Relaxed crystal structures

K2FeP2 (Ibam), relaxed in r2SCAN:
{"group": "Ibam", "cell": {"a": 6.994, "b": 12.902, "c": 5.846}, "sites": [["K", "8j", 0.1555, 0.3513, 0], ["Fe", "4a", 0, 0, 0.25], ["P", "8j", 0.1679, 0.0936, 0]]}

K5Fe2P4 (I222), relaxed in r2SCAN:
{"group": "I222", "cell": {"a": 7.655, "b": 13.795, "c": 5.933}, "sites": [["K", "8k", 0.2534, 0.3294, 0.232], ["K", "2b", 0.5, 0, 0], ["Fe", "2a", 0, 0, 0], ["Fe", "2c", 0, 0, 0.5], ["P", "8k", 0.1634, 0.089, 0.2456]]}

Cs5Fe2P4 (C2), relaxed in r2SCAN:
{"group": "C2", "cell": {"a": 17.162, "b": 6.035, "c": 8.545, "beta": 115.77}, "sites": [["Cs", "2a", 0, 0, 0], ["Cs", "4c", 0.1699, 0.2691, 0.4093], ["Cs", "4c", 0.1713, 0.7378, 0.8809], ["Fe", "2b", 0, 0.003, 0.5], ["Fe", "2b", 0, 0.5009, 0.5], ["P", "4c", 0.0755, 0.7569, 0.4183], ["P", "4c", 0.0785, 0.247, 0.7134]]}

K5Fe2P4 (C2), relaxed in r2SCAN:
{"group": "C2", "cell": {"a": 8.119, "b": 9.947, "c": 8.672, "beta": 116.91}, "sites": [["K", "2a", 0, 0, 0], ["K", "4c", 0.1799, 0.7806, 0.7047], ["K", "4c", 0.1981, 0.1552, 0.7143], ["Fe", "4c", 0.0173, 0.4624, 0.6562], ["P", "4c", 0.0923, 0.4533, 0.9417], ["P", "4c", 0.2492, 0.9665, 0.4158]]}

Cs5Fe2P4 (C2), relaxed in r2SCAN:
{"group": "C2", "cell": {"a": 8.669, "b": 10.939, "c": 8.874, "beta": 114.57}, "sites": [["Cs", "2a", 0, 0, 0], ["Cs", "4c", 0.172, 0.7592, 0.7144], ["Cs", "4c", 0.1983, 0.1359, 0.7178], ["Fe", "4c", 0.0122, 0.4394, 0.6532], ["P", "4c", 0.0798, 0.4313, 0.9334], ["P", "4c", 0.2694, 0.9436, 0.4232]]}

Fe4As3P (Pm), relaxed in r2SCAN:
{"group": "Pm", "cell": {"a": 5.449, "b": 3.263, "c": 5.996, "beta": 90.06}, "sites": [["Fe", "1a", 0.003, 0, 0.212], ["Fe", "1a", 0.495, 0, 0.3102], ["Fe", "1b", 0.0005, 0.5, 0.7908], ["Fe", "1b", 0.4856, 0.5, 0.7026], ["P", "1a", 0.2041, 0, 0.5772], ["As", "1a", 0.7031, 0, 0.929], ["As", "1b", 0.7958, 0.5, 0.4327], ["As", "1b", 0.2951, 0.5, 0.0783]]}

ZrMn4P2 (Cmmm), relaxed in r2SCAN:
{"group": "Cmmm", "cell": {"a": 3.663, "b": 13.853, "c": 3.653}, "sites": [["Zr", "2a", 0, 0, 0], ["Mn", "4i", 0, 0.3152, 0], ["Mn", "4j", 0, 0.182, 0.5], ["P", "4j", 0, 0.4168, 0.5]]}

ZrMn4P2 (P4/nmm), relaxed in r2SCAN:
{"group": "P4/nmm", "origin": 1, "cell": {"a": 3.694, "c": 15.14}, "sites": [["Zr", "2c", 0, 0.5, 0.4088], ["Mn", "2c", 0, 0.5, 0.0011], ["Mn", "4f", 0, 0, 0.1245], ["Mn", "2c", 0, 0.5, 0.7408], ["P", "2c", 0, 0.5, 0.2291], ["P", "2c", 0, 0.5, 0.5851]]}
